Relaxed structures: Fm-3m ZrN(100) on Pm-3m LaSn3(100)

2 cells of ZrN(100) on 1 of LaSn3(100), with [010] along [010]; the film is strained by +4.4% and +4.4% in the plane and −1.5% along its normal. The learned potential PET-MAD placed the film on the substrate, for up to three pairs of terminations. DFT then relaxed up to 6 Å on each side of the interface, with the rest of the substrate held and the rest of the film rigid, and the same atoms of each slab alone.

The interface (3 La, 12 N, 9 Sn and 12 Zr atoms), relaxed in r2SCAN+rVV10:
36
Lattice="4.7812 0 0 0 4.7812 0 0 0 40.32" pbc="T T F"
Sn 4.775 2.398 7.114
Sn 2.395 4.755 7.107
Sn 2.393 2.389 9.231
La 4.778 0 9.729
Sn 2.391 0 11.978
Sn 0 2.391 11.978
La 0 0 14.369
Sn 2.391 2.391 14.369
Sn 4.774 2.392 16.76
Sn 2.393 4.768 16.76
La 0.004 0.003 19.128
Sn 2.396 2.395 19.688
N 0.005 0.003 21.864
Zr 2.396 0.003 21.931
Zr 0.005 2.395 21.931
N 2.396 2.394 22.063
N 2.396 0.004 24.104
N 0.006 2.394 24.104
Zr 0.006 0.004 24.166
Zr 2.396 2.394 24.209
N 0.006 0.004 26.411
Zr 2.396 0.004 26.411
Zr 0.006 2.394 26.411
N 2.396 2.394 26.411
Zr 0.006 0.004 28.667
N 2.396 0.004 28.667
N 0.006 2.394 28.667
Zr 2.396 2.394 28.667
Zr 2.395 0.003 30.915
Zr 0.004 2.393 30.915
N 0.006 0.001 30.952
N 2.396 2.392 30.952
Zr 0.005 0.002 33.066
Zr 2.396 2.392 33.066
N 2.396 0.002 33.226
N 0.005 2.392 33.226

The strained slab of Fm-3m ZrN(100) alone (12 N and 12 Zr atoms), relaxed in r2SCAN+rVV10:
24
Lattice="4.7812 0 0 0 4.7812 0 0 0 25.6" pbc="T T F"
N 0.011 0.008 7.173
N 2.402 2.398 7.173
Zr 2.402 0.008 7.294
Zr 0.011 2.399 7.294
N 2.402 0.009 9.373
N 0.011 2.399 9.373
Zr 0.011 0.009 9.468
Zr 2.402 2.399 9.468
N 0.011 0.009 11.671
Zr 2.402 0.009 11.671
Zr 0.011 2.4 11.671
N 2.402 2.4 11.671
Zr 0.011 0.009 13.928
N 2.402 0.009 13.928
N 0.011 2.4 13.928
Zr 2.402 2.4 13.928
N 0.011 0.006 16.213
Zr 2.401 0.008 16.175
Zr 0.01 2.398 16.175
N 2.402 2.397 16.213
Zr 0.011 0.007 18.327
Zr 2.401 2.397 18.327
N 2.402 0.006 18.487
N 0.011 2.397 18.487

The interface (3 La, 12 N, 9 Sn and 12 Zr atoms), relaxed in r2SCAN+rVV10:
36
Lattice="4.7812 0 0 0 4.7812 0 0 0 40.32" pbc="T T F"
La 4.77 0.001 7.075
Sn 2.377 2.389 7.073
Sn 2.391 0.004 9.33
Sn 0.001 2.393 9.332
La 0 0 11.669
Sn 2.391 2.391 11.669
Sn 2.391 0 14.06
Sn 0 2.391 14.06
La 0 4.771 16.398
Sn 2.387 2.398 16.627
Sn 2.44 0.043 18.875
Sn 4.78 2.245 18.913
Zr 2.187 0.409 21.944
Zr 4.599 2.837 21.944
N 4.625 0.348 22.02
N 2.208 2.796 22.016
N 2.214 0.401 24.126
N 4.601 2.784 24.126
Zr 4.599 0.405 24.211
Zr 2.209 2.796 24.21
Zr 2.211 0.4 26.448
N 4.602 0.4 26.448
N 2.211 2.79 26.448
Zr 4.602 2.79 26.448
N 2.211 0.4 28.705
Zr 4.602 0.4 28.705
Zr 2.211 2.79 28.705
N 4.602 2.79 28.705
Zr 2.21 0.399 30.952
N 4.602 0.397 30.99
N 2.211 2.788 30.99
Zr 4.601 2.789 30.952
Zr 4.601 0.397 33.104
Zr 2.211 2.788 33.104
N 2.211 0.397 33.264
N 4.602 2.788 33.264
